Computed properties of Hf3Co2Ga4 (P-6)

The starting structure is a guess, made by putting other elements into another crystal's structure, and relaxing or resizing it with learned potentials.

How was it computed?
Our DFT code relaxed the cell in r2SCAN, with our DFT code's soft PAW datasets, plane waves to 500 eV, Gaussian smearing of 0.1 eV. A copy was also relaxed with PBEsol (our DFT code), the machine-learned potential SevenNet-0 and the hybrid HSE06 (our DFT code).

Computing times, on virtual CPUs of a shared AMD EPYC server
Method | k-points | One run
r2SCAN (our DFT code) | 6×6×8 | 90 s on 1 CPU
r2SCAN (GPAW) | 6×6×8 | not given
PBEsol (our DFT code) | 6×6×8 | 66 s on 1 CPU
r2SCAN+rVV10 (our DFT code) | 6×6×8 | 94 s on 4 CPUs
HSE06 (our DFT code) | 6×6×8 | 87 s on 8 CPUs
SevenNet-0 | n/a | under 1 s on 1 CPU
PBEsol+DMFT (w2dynamics) | 10×6×6 | not given
One run is the wall time to compute the 9-atom cell from scratch, at fixed geometry with those k-points, plus any analysis of its bands, orbitals and charges, which differs between methods. DMFT's k-points and times are for primitive cells, which can have fewer atoms, and one run covers its bands and all the iterations of its loop.

The properties listed below are for a state with no moment on Co. HSE06 tends to make a metal's bands too wide and its moments too large, so a GGA is often nearer to measurement. The density of states is a broadened average over interpolated bands, and can be 20% or more from the value at the Fermi level itself.

Where are the atoms?
data_Hf3Co2Ga4
_symmetry_space_group_name_H-M 'P-6'
_symmetry_Int_Tables_number 174
_cell_length_a 6.554
_cell_length_b 6.554
_cell_length_c 3.785
_cell_angle_alpha 90
_cell_angle_beta 90
_cell_angle_gamma 120
loop_
_atom_site_label
_atom_site_fract_x
_atom_site_fract_y
_atom_site_fract_z
Co1 0 0 0
Co2 0.3333 0.6667 0.5
Ga1 0.6667 0.3333 0.5
Ga2 0.2382 0.251 0.5
Hf1 0.0164 0.4163 0

What does the calculation predict?
Formation energy (eV/atom): r2SCAN gives −0.536, PBEsol gives −0.591, SevenNet-0 gives −0.536, HSE06 gives −0.462
Bulk modulus (GPa): PBEsol gives 153, SevenNet-0 gives 121, HSE06 gives 151
Density of states within 0.4 eV of E_F (states/eV per atom): r2SCAN gives 0.47, PBEsol gives 0.51, HSE06 gives 0.34
Shear modulus (GPa): PBEsol gives 60, SevenNet-0 gives 19, HSE06 gives 75

What is known of its stability?
At 0 K, PBEsol finds no imaginary vibration at the zone centre.